Relaxed structures from a DFT study of Si on Mo's site in free-standing monolayer MoSi2N4

They can include metastable forms and reference structures, such as a clean host or a free molecule. Learned potentials proposed many of the starting structures, and made any amorphous part.

A slab (Mo35N144Si73, charge +1, net moment 1 μB), relaxed in HSE06:
252
Lattice="17.2989 0 0 -8.6494 14.9813 0 0 0 23" pbc="T T F"
N 4.324 0.833 8.045
N 7.208 0.832 8.041
N 10.091 0.832 8.041
N 12.975 0.833 8.046
N 2.883 3.328 8.046
N 5.767 3.329 8.041
N 8.649 3.329 8.041
N 11.532 3.329 8.041
N 14.415 3.328 8.046
N -1.441 5.822 8.043
N 1.44 5.822 8.042
N 4.324 5.826 8.041
N 7.208 5.826 8.041
N 10.091 5.826 8.041
N 12.974 5.826 8.041
N -2.883 8.323 8.04
N 0 8.322 8.041
N 2.883 8.323 8.041
N 5.766 8.323 8.04
N 8.649 8.322 8.04
N 11.533 8.323 8.04
N -4.328 10.823 8.042
N -1.442 10.82 8.042
N 1.442 10.82 8.041
N 4.328 10.823 8.042
N 7.209 10.82 8.046
N 10.09 10.82 8.045
N -2.887 13.318 8.042
N 0 13.317 8.04
N 2.887 13.318 8.043
N 1.438 0.83 8.066
N 15.861 0.83 8.067
N 0 3.311 8.08
N -5.782 13.326 8.079
N 5.782 13.326 8.079
N 8.65 13.32 8.065
Si 2.882 1.663 8.53
Si 5.768 1.666 8.531
Si 8.65 1.665 8.531
Si 11.531 1.666 8.531
Si 14.418 1.663 8.53
Si -1.443 4.159 8.534
Si 1.443 4.159 8.533
Si 4.327 4.162 8.531
Si 7.209 4.162 8.532
Si 10.09 4.162 8.532
Si 12.972 4.162 8.531
Si -2.883 6.658 8.531
Si 0 6.658 8.532
Si 2.883 6.658 8.531
Si 5.767 6.658 8.531
Si 8.649 6.657 8.532
Si 11.532 6.658 8.531
Si -4.325 9.155 8.53
Si -1.442 9.155 8.532
Si 1.441 9.155 8.532
Si 4.325 9.155 8.531
Si 7.208 9.153 8.531
Si 10.091 9.153 8.531
Si -5.769 11.652 8.532
Si -2.884 11.652 8.532
Si 0 11.652 8.532
Si 2.884 11.652 8.532
Si 5.769 11.652 8.533
Si 8.65 11.654 8.53
Si -1.442 14.149 8.531
Si 1.442 14.149 8.531
Si -4.326 14.151 8.532
Si 4.326 14.151 8.534
Si 0.001 1.649 8.587
Si -7.221 14.156 8.588
Si 7.221 14.156 8.587
N 0.002 1.58 10.334
N 2.887 1.661 10.276
N 5.77 1.666 10.269
N 8.65 1.665 10.269
N 11.529 1.666 10.269
N 14.413 1.666 10.275
N -1.445 4.164 10.273
N 1.444 4.166 10.272
N 4.328 4.164 10.269
N 7.209 4.162 10.269
N 10.09 4.162 10.269
N 12.971 4.164 10.269
N -2.884 6.66 10.269
N 0 6.66 10.27
N 2.883 6.66 10.269
N 5.766 6.658 10.269
N 8.65 6.657 10.269
N 11.532 6.658 10.269
N -4.323 9.154 10.268
N -1.442 9.155 10.269
N 1.441 9.155 10.269
N 4.323 9.154 10.268
N 7.207 9.151 10.268
N 10.091 9.151 10.269
N -5.765 11.647 10.271
N 5.763 11.648 10.272
N -2.882 11.651 10.27
N 0 11.652 10.269
N 2.881 11.651 10.27
N 8.654 11.65 10.275
N -1.44 14.148 10.268
N 1.44 14.149 10.269
N -7.287 14.194 10.335
N -4.32 14.15 10.271
N 4.32 14.15 10.273
N 7.283 14.19 10.334
Mo 5.773 0.002 11.5
Mo 8.649 -0.001 11.5
Mo 11.526 0.002 11.5
Mo -1.45 2.518 11.5
Mo 1.447 2.522 11.5
Mo 4.33 2.5 11.5
Mo 7.211 2.498 11.5
Mo 10.089 2.497 11.5
Mo 12.969 2.5 11.5
Mo 0 4.998 11.5
Mo 2.888 4.999 11.5
Mo 5.768 4.995 11.5
Mo 8.649 4.994 11.5
Mo 11.531 4.995 11.5
Mo 14.41 4.998 11.5
Mo -4.324 7.491 11.5
Mo -1.442 7.492 11.5
Mo 1.442 7.492 11.5
Mo 4.324 7.491 11.5
Mo 7.207 7.488 11.5
Mo 10.092 7.488 11.5
Mo -2.882 9.986 11.5
Mo 0 9.988 11.5
Mo 2.882 9.987 11.5
Mo 5.765 9.981 11.5
Mo 8.649 9.981 11.5
Mo 11.535 9.981 11.5
Mo -7.191 12.462 11.5
Mo -4.322 12.483 11.5
Mo -1.44 12.484 11.5
Mo 1.44 12.484 11.5
Mo 4.321 12.483 11.5
Mo 7.189 12.467 11.5
Si -8.647 14.98 11.5
Mo -5.738 14.978 11.5
Mo 5.743 14.978 11.5
N 0.002 1.579 12.666
N 2.887 1.662 12.724
N 5.77 1.666 12.731
N 8.65 1.665 12.731
N 11.529 1.666 12.732
N 14.414 1.666 12.726
N -1.445 4.164 12.727
N 1.444 4.166 12.728
N 4.328 4.164 12.731
N 7.209 4.162 12.731
N 10.09 4.162 12.731
N 12.971 4.164 12.732
N -2.884 6.66 12.731
N 0 6.66 12.73
N 2.883 6.66 12.731
N 5.766 6.658 12.731
N 8.65 6.657 12.731
N 11.532 6.658 12.731
N -4.323 9.154 12.731
N -1.442 9.155 12.731
N 1.441 9.155 12.731
N 4.323 9.154 12.731
N 7.207 9.151 12.731
N 10.091 9.151 12.73
N -5.765 11.647 12.728
N 5.763 11.648 12.728
N -2.882 11.652 12.73
N 0 11.652 12.731
N 2.881 11.651 12.73
N 8.654 11.65 12.723
N -4.32 14.15 12.728
N -1.44 14.148 12.731
N 1.44 14.148 12.731
N -7.287 14.195 12.665
N 4.321 14.15 12.727
N 7.283 14.19 12.666
Si 0.001 1.649 14.413
Si -7.221 14.157 14.411
Si 7.221 14.156 14.414
Si 2.882 1.663 14.469
Si 5.769 1.666 14.468
Si 8.65 1.665 14.469
Si 11.531 1.666 14.469
Si 14.418 1.663 14.471
Si -1.443 4.159 14.467
Si 1.443 4.159 14.467
Si 4.327 4.162 14.469
Si 7.209 4.162 14.468
Si 10.09 4.162 14.468
Si 12.972 4.162 14.469
Si -2.883 6.658 14.469
Si 0 6.658 14.468
Si 2.883 6.658 14.469
Si 5.767 6.658 14.469
Si 8.649 6.657 14.468
Si 11.532 6.658 14.469
Si -4.325 9.155 14.469
Si -1.442 9.155 14.468
Si 1.442 9.155 14.468
Si 4.325 9.155 14.469
Si 7.208 9.153 14.468
Si 10.091 9.152 14.468
Si -5.769 11.652 14.467
Si -2.884 11.652 14.467
Si 0 11.652 14.468
Si 2.884 11.652 14.468
Si 5.769 11.652 14.467
Si 8.65 11.654 14.469
Si -1.441 14.149 14.469
Si 1.442 14.149 14.469
Si -4.326 14.151 14.467
Si 4.326 14.151 14.466
N 1.439 0.83 14.934
N 15.861 0.83 14.934
N 0 3.311 14.921
N -5.782 13.326 14.919
N 5.782 13.326 14.92
N 8.65 13.32 14.934
N 4.324 0.833 14.954
N 7.208 0.832 14.959
N 10.091 0.832 14.96
N 12.976 0.833 14.955
N 2.883 3.327 14.954
N 5.767 3.329 14.959
N 8.65 3.329 14.959
N 11.532 3.329 14.96
N 14.415 3.327 14.955
N -1.441 5.822 14.957
N 1.441 5.822 14.958
N 4.324 5.826 14.96
N 7.208 5.826 14.959
N 10.091 5.826 14.959
N 12.975 5.826 14.96
N -2.883 8.323 14.959
N 0 8.322 14.958
N 2.883 8.323 14.959
N 5.766 8.323 14.959
N 8.649 8.322 14.959
N 11.533 8.323 14.959
N -4.327 10.823 14.957
N -1.442 10.82 14.958
N 1.442 10.82 14.958
N 4.328 10.823 14.958
N 7.21 10.82 14.953
N 10.09 10.82 14.954
N -2.887 13.318 14.957
N 0 13.317 14.959
N 2.888 13.318 14.957

A slab (Mo35N144Si73, charge +1, net moment 3 μB), relaxed in HSE06:
252
Lattice="17.2989 0 0 -8.6494 14.9813 0 0 0 23" pbc="T T F"
N 4.324 0.833 8.045
N 7.208 0.832 8.041
N 10.091 0.832 8.041
N 12.975 0.833 8.046
N 2.883 3.328 8.046
N 5.767 3.329 8.041
N 8.649 3.329 8.041
N 11.532 3.329 8.041
N 14.415 3.328 8.046
N -1.44 5.822 8.042
N 1.44 5.822 8.042
N 4.324 5.826 8.041
N 7.208 5.826 8.041
N 10.091 5.826 8.041
N 12.974 5.826 8.041
N -2.883 8.323 8.04
N 0 8.322 8.042
N 2.883 8.323 8.041
N 5.766 8.323 8.04
N 8.649 8.322 8.041
N 11.533 8.323 8.04
N -4.327 10.823 8.041
N -1.442 10.82 8.042
N 1.443 10.82 8.042
N 4.328 10.823 8.042
N 7.209 10.82 8.045
N 10.09 10.82 8.045
N -2.887 13.318 8.042
N 0 13.316 8.041
N 2.887 13.318 8.042
N 1.438 0.83 8.066
N 15.86 0.83 8.067
N 0 3.31 8.08
N -5.782 13.326 8.079
N 5.783 13.326 8.08
N 8.649 13.32 8.066
Si 2.881 1.663 8.53
Si 5.768 1.666 8.531
Si 8.649 1.665 8.531
Si 11.531 1.666 8.532
Si 14.417 1.664 8.531
Si -1.443 4.159 8.533
Si 1.443 4.159 8.533
Si 4.327 4.162 8.531
Si 7.209 4.162 8.532
Si 10.09 4.162 8.532
Si 12.972 4.162 8.532
Si -2.883 6.658 8.531
Si 0 6.658 8.532
Si 2.883 6.658 8.531
Si 5.767 6.658 8.531
Si 8.649 6.657 8.532
Si 11.532 6.658 8.531
Si -4.325 9.155 8.53
Si -1.442 9.155 8.532
Si 1.442 9.155 8.532
Si 4.325 9.155 8.531
Si 7.208 9.153 8.531
Si 10.091 9.153 8.531
Si -5.769 11.652 8.532
Si -2.884 11.652 8.532
Si 0 11.652 8.532
Si 2.884 11.652 8.532
Si 5.769 11.652 8.532
Si 8.65 11.654 8.53
Si -1.442 14.149 8.531
Si 1.442 14.149 8.531
Si -4.326 14.151 8.532
Si 4.326 14.151 8.533
Si 0 1.649 8.588
Si -7.221 14.156 8.587
Si 7.221 14.157 8.588
N 0 1.575 10.335
N 2.885 1.666 10.276
N 5.77 1.666 10.269
N 8.65 1.665 10.269
N 11.529 1.666 10.269
N 14.414 1.666 10.276
N -1.445 4.166 10.271
N 1.445 4.166 10.271
N 4.328 4.164 10.269
N 7.209 4.162 10.269
N 10.09 4.162 10.269
N 12.971 4.164 10.269
N -2.884 6.66 10.268
N 0 6.659 10.27
N 2.883 6.66 10.268
N 5.766 6.658 10.269
N 8.649 6.657 10.269
N 11.532 6.658 10.269
N -4.323 9.154 10.268
N -1.441 9.155 10.269
N 1.441 9.155 10.269
N 4.323 9.154 10.268
N 7.207 9.151 10.269
N 10.092 9.151 10.269
N -5.764 11.647 10.27
N 5.764 11.647 10.271
N 8.65 11.65 10.275
N -2.882 11.651 10.269
N 0 11.652 10.269
N 2.882 11.652 10.27
N -4.32 14.15 10.271
N -1.44 14.148 10.268
N 1.44 14.148 10.268
N -7.285 14.193 10.335
N 4.319 14.15 10.271
N 7.286 14.195 10.335
Si -0.001 0 11.5
Mo 5.773 0.002 11.5
Mo 8.649 -0.001 11.5
Mo 11.526 0.002 11.5
Mo -1.451 2.524 11.501
Mo 1.451 2.524 11.5
Mo 4.33 2.5 11.5
Mo 7.21 2.497 11.5
Mo 10.089 2.497 11.5
Mo 12.968 2.5 11.5
Mo 0 4.996 11.5
Mo 2.888 4.999 11.5
Mo 5.768 4.996 11.5
Mo 8.649 4.994 11.5
Mo 11.531 4.996 11.5
Mo 14.411 4.999 11.5
Mo -4.324 7.491 11.5
Mo -1.442 7.492 11.5
Mo 1.442 7.492 11.5
Mo 4.324 7.491 11.5
Mo 7.207 7.488 11.5
Mo 10.092 7.488 11.5
Mo -2.882 9.986 11.5
Mo 0 9.987 11.5
Mo 2.882 9.987 11.5
Mo 5.764 9.981 11.5
Mo 8.649 9.981 11.5
Mo 11.535 9.98 11.5
Mo -7.189 12.462 11.5
Mo -4.322 12.483 11.5
Mo -1.44 12.484 11.5
Mo 1.44 12.484 11.5
Mo 4.322 12.483 11.5
Mo 7.189 12.463 11.5
Mo -5.738 14.976 11.5
Mo 5.738 14.976 11.5
N 0 1.574 12.665
N 2.885 1.666 12.724
N 5.77 1.666 12.731
N 8.65 1.665 12.731
N 11.529 1.666 12.732
N 14.414 1.666 12.725
N -1.445 4.165 12.73
N 1.445 4.165 12.729
N 4.328 4.164 12.731
N 7.209 4.162 12.731
N 10.09 4.162 12.731
N 12.971 4.164 12.732
N -2.884 6.66 12.732
N 0 6.659 12.73
N 2.883 6.66 12.732
N 5.766 6.658 12.731
N 8.649 6.657 12.731
N 11.532 6.658 12.731
N -4.323 9.154 12.731
N -1.441 9.155 12.731
N 1.441 9.155 12.731
N 4.323 9.154 12.732
N 7.207 9.151 12.731
N 10.092 9.151 12.731
N -5.764 11.647 12.729
N 5.764 11.648 12.729
N 8.649 11.65 12.724
N -2.882 11.651 12.73
N 0 11.652 12.731
N 2.882 11.652 12.73
N -4.319 14.15 12.729
N -1.44 14.148 12.732
N 1.44 14.148 12.732
N -7.285 14.194 12.665
N 4.319 14.15 12.73
N 7.286 14.195 12.665
Si 0 1.649 14.412
Si -7.221 14.157 14.412
Si 7.221 14.157 14.413
Si 2.882 1.663 14.47
Si 5.768 1.666 14.469
Si 8.65 1.665 14.469
Si 11.531 1.666 14.469
Si 14.417 1.664 14.47
Si -1.443 4.159 14.468
Si 1.443 4.159 14.468
Si 4.327 4.162 14.469
Si 7.209 4.162 14.468
Si 10.09 4.162 14.468
Si 12.972 4.162 14.469
Si -2.883 6.658 14.469
Si 0 6.658 14.468
Si 2.883 6.658 14.469
Si 5.766 6.658 14.469
Si 8.649 6.657 14.468
Si 11.532 6.658 14.469
Si -4.325 9.155 14.469
Si -1.441 9.155 14.468
Si 1.442 9.155 14.468
Si 4.325 9.155 14.469
Si 7.208 9.153 14.468
Si 10.091 9.153 14.468
Si -5.768 11.652 14.467
Si -2.883 11.652 14.468
Si 0 11.652 14.468
Si 2.884 11.653 14.468
Si 5.769 11.653 14.468
Si 8.65 11.654 14.469
Si -1.442 14.149 14.469
Si 1.442 14.149 14.469
Si -4.326 14.151 14.468
Si 4.326 14.151 14.468
N 1.439 0.83 14.934
N 15.86 0.831 14.934
N 0 3.31 14.921
N -5.782 13.326 14.92
N 5.782 13.327 14.92
N 8.65 13.32 14.934
N 4.324 0.833 14.954
N 7.208 0.832 14.959
N 10.091 0.832 14.96
N 12.975 0.833 14.955
N 2.884 3.328 14.954
N 5.767 3.329 14.959
N 8.649 3.329 14.959
N 11.532 3.329 14.96
N 14.415 3.327 14.955
N -1.441 5.822 14.958
N 1.44 5.822 14.958
N 4.324 5.826 14.96
N 7.208 5.826 14.959
N 10.091 5.826 14.959
N 12.974 5.826 14.96
N -2.883 8.323 14.959
N 0 8.322 14.958
N 2.883 8.323 14.96
N 5.766 8.323 14.959
N 8.649 8.322 14.959
N 11.533 8.323 14.959
N -4.327 10.823 14.958
N -1.442 10.82 14.958
N 1.443 10.82 14.958
N 4.328 10.823 14.958
N 7.209 10.82 14.954
N 10.09 10.82 14.954
N -2.887 13.317 14.958
N 0 13.316 14.959
N 2.887 13.318 14.958

A slab (Mo35N144Si73, charge +1, net moment 1 μB), relaxed in HSE06:
252
Lattice="17.2989 0 0 -8.6494 14.9813 0 0 0 23" pbc="T T F"
N 4.324 0.833 8.045
N 7.208 0.832 8.041
N 10.091 0.832 8.04
N 12.975 0.833 8.046
N 2.883 3.327 8.046
N 5.766 3.33 8.04
N 8.649 3.329 8.041
N 11.532 3.329 8.041
N 14.415 3.328 8.046
N -1.441 5.822 8.043
N 1.44 5.822 8.042
N 4.324 5.826 8.04
N 7.207 5.826 8.041
N 10.091 5.826 8.041
N 12.974 5.826 8.04
N -2.883 8.323 8.041
N 0 8.322 8.042
N 2.883 8.323 8.041
N 5.766 8.323 8.04
N 8.649 8.322 8.04
N 11.532 8.323 8.04
N -4.328 10.823 8.042
N -1.443 10.82 8.042
N 1.442 10.82 8.042
N 4.327 10.823 8.042
N 7.209 10.82 8.046
N 10.09 10.82 8.045
N -2.888 13.318 8.042
N 0 13.317 8.041
N 2.887 13.318 8.043
N 1.439 0.831 8.065
N 15.861 0.83 8.067
N 0 3.311 8.079
N -5.783 13.326 8.08
N 5.782 13.326 8.079
N 8.649 13.32 8.065
Si 2.881 1.663 8.53
Si 5.768 1.666 8.531
Si 8.649 1.665 8.531
Si 11.531 1.666 8.531
Si 14.417 1.663 8.529
Si -1.443 4.159 8.534
Si 1.442 4.159 8.533
Si 4.327 4.162 8.531
Si 7.208 4.162 8.532
Si 10.09 4.162 8.532
Si 12.972 4.162 8.531
Si -2.884 6.658 8.531
Si 0 6.658 8.532
Si 2.883 6.658 8.531
Si 5.766 6.658 8.531
Si 8.649 6.657 8.532
Si 11.532 6.658 8.531
Si -4.325 9.155 8.531
Si -1.442 9.155 8.532
Si 1.441 9.155 8.532
Si 4.325 9.155 8.531
Si 7.208 9.153 8.531
Si 10.09 9.153 8.531
Si -5.769 11.652 8.532
Si -2.884 11.653 8.532
Si 0 11.652 8.532
Si 2.883 11.652 8.532
Si 5.768 11.652 8.533
Si 8.65 11.654 8.53
Si -1.442 14.149 8.531
Si 1.442 14.149 8.531
Si -4.327 14.151 8.532
Si 4.326 14.151 8.534
Si 0 1.65 8.587
Si -7.222 14.157 8.588
Si 7.221 14.156 8.586
N 0.002 1.58 10.334
N 2.886 1.662 10.276
N 5.77 1.667 10.269
N 8.649 1.665 10.269
N 11.529 1.666 10.269
N 14.413 1.666 10.275
N -1.445 4.164 10.273
N 1.444 4.166 10.272
N 4.328 4.164 10.269
N 7.208 4.162 10.269
N 10.09 4.162 10.269
N 12.971 4.164 10.269
N -2.884 6.66 10.269
N 0 6.66 10.27
N 2.883 6.66 10.269
N 5.766 6.658 10.269
N 8.649 6.658 10.269
N 11.532 6.658 10.269
N -4.323 9.154 10.268
N -1.442 9.155 10.269
N 1.441 9.155 10.269
N 4.323 9.154 10.269
N 7.207 9.151 10.269
N 10.091 9.151 10.269
N -5.765 11.647 10.272
N 5.763 11.648 10.272
N -2.883 11.652 10.27
N 0 11.652 10.269
N 2.881 11.651 10.27
N 8.653 11.65 10.276
N -1.44 14.148 10.268
N 1.44 14.149 10.269
N -7.288 14.195 10.335
N -4.32 14.15 10.272
N 4.32 14.15 10.273
N 7.283 14.189 10.334
Mo 5.773 0.002 11.5
Mo 8.649 0 11.5
Mo 11.526 0.002 11.5
Mo -1.45 2.518 11.5
Mo 1.447 2.522 11.5
Mo 4.33 2.5 11.5
Mo 7.21 2.498 11.5
Mo 10.089 2.498 11.5
Mo 12.969 2.5 11.5
Mo 0 4.998 11.5
Mo 2.888 4.999 11.5
Mo 5.768 4.996 11.5
Mo 8.649 4.994 11.5
Mo 11.531 4.995 11.5
Mo 14.41 4.998 11.5
Mo -4.325 7.491 11.5
Mo -1.442 7.492 11.5
Mo 1.441 7.492 11.5
Mo 4.324 7.491 11.5
Mo 7.207 7.488 11.5
Mo 10.091 7.488 11.5
Mo -2.882 9.987 11.5
Mo 0 9.988 11.5
Mo 2.881 9.987 11.5
Mo 5.765 9.981 11.5
Mo 8.649 9.982 11.5
Mo 11.534 9.981 11.5
Mo -7.192 12.462 11.5
Mo -4.323 12.483 11.5
Mo -1.44 12.484 11.5
Mo 1.44 12.484 11.5
Mo 4.321 12.483 11.5
Mo 7.188 12.467 11.5
Si -8.646 14.979 11.5
Mo -5.739 14.978 11.5
Mo 5.743 14.978 11.5
N 0.002 1.58 12.666
N 2.887 1.662 12.724
N 5.77 1.667 12.731
N 8.649 1.665 12.731
N 11.529 1.666 12.731
N 14.413 1.666 12.725
N -1.445 4.164 12.727
N 1.444 4.166 12.728
N 4.328 4.164 12.731
N 7.208 4.162 12.731
N 10.09 4.162 12.731
N 12.971 4.164 12.731
N -2.884 6.66 12.731
N 0 6.66 12.73
N 2.883 6.66 12.731
N 5.766 6.658 12.731
N 8.649 6.658 12.731
N 11.532 6.658 12.731
N -4.323 9.154 12.732
N -1.442 9.155 12.731
N 1.441 9.156 12.731
N 4.323 9.154 12.731
N 7.207 9.151 12.731
N 10.091 9.151 12.731
N -5.765 11.647 12.728
N 5.763 11.648 12.728
N -2.883 11.652 12.73
N 0 11.652 12.731
N 2.881 11.651 12.73
N 8.653 11.65 12.724
N -1.44 14.148 12.732
N 1.44 14.149 12.731
N -7.288 14.195 12.665
N -4.32 14.15 12.728
N 4.32 14.15 12.727
N 7.282 14.189 12.666
Si 0 1.65 14.414
Si -7.222 14.157 14.411
Si 7.221 14.156 14.413
Si 2.881 1.663 14.47
Si 5.768 1.666 14.469
Si 8.649 1.665 14.469
Si 11.531 1.666 14.469
Si 14.417 1.663 14.471
Si -1.443 4.159 14.467
Si 1.442 4.159 14.467
Si 4.327 4.162 14.469
Si 7.209 4.162 14.468
Si 10.09 4.162 14.468
Si 12.972 4.162 14.469
Si -2.884 6.658 14.469
Si 0 6.658 14.468
Si 2.883 6.658 14.469
Si 5.766 6.658 14.469
Si 8.649 6.657 14.468
Si 11.532 6.658 14.469
Si -4.325 9.155 14.469
Si -1.442 9.155 14.468
Si 1.441 9.155 14.468
Si 4.325 9.155 14.469
Si 7.208 9.153 14.469
Si 10.09 9.153 14.469
Si -5.769 11.652 14.467
Si -2.884 11.653 14.468
Si 0 11.652 14.468
Si 2.883 11.652 14.468
Si 5.768 11.652 14.467
Si 8.65 11.654 14.469
Si -1.442 14.149 14.469
Si 1.442 14.149 14.469
Si -4.326 14.151 14.467
Si 4.326 14.151 14.467
N 1.439 0.831 14.935
N 15.861 0.83 14.934
N 0 3.311 14.921
N -5.783 13.326 14.92
N 5.782 13.326 14.921
N 8.649 13.32 14.934
N 4.324 0.833 14.955
N 7.208 0.832 14.959
N 10.091 0.832 14.96
N 12.975 0.833 14.955
N 2.883 3.327 14.954
N 5.766 3.329 14.96
N 8.649 3.329 14.959
N 11.532 3.329 14.96
N 14.415 3.328 14.955
N -1.441 5.822 14.957
N 1.44 5.822 14.958
N 4.324 5.826 14.96
N 7.208 5.826 14.959
N 10.091 5.826 14.959
N 12.974 5.826 14.96
N -2.883 8.323 14.959
N 0 8.322 14.958
N 2.883 8.323 14.959
N 5.766 8.323 14.96
N 8.649 8.323 14.959
N 11.532 8.323 14.959
N -4.328 10.823 14.958
N -1.443 10.821 14.958
N 1.442 10.82 14.958
N 4.327 10.823 14.958
N 7.209 10.821 14.954
N 10.09 10.82 14.955
N -2.888 13.318 14.958
N 0 13.317 14.959
N 2.887 13.318 14.957
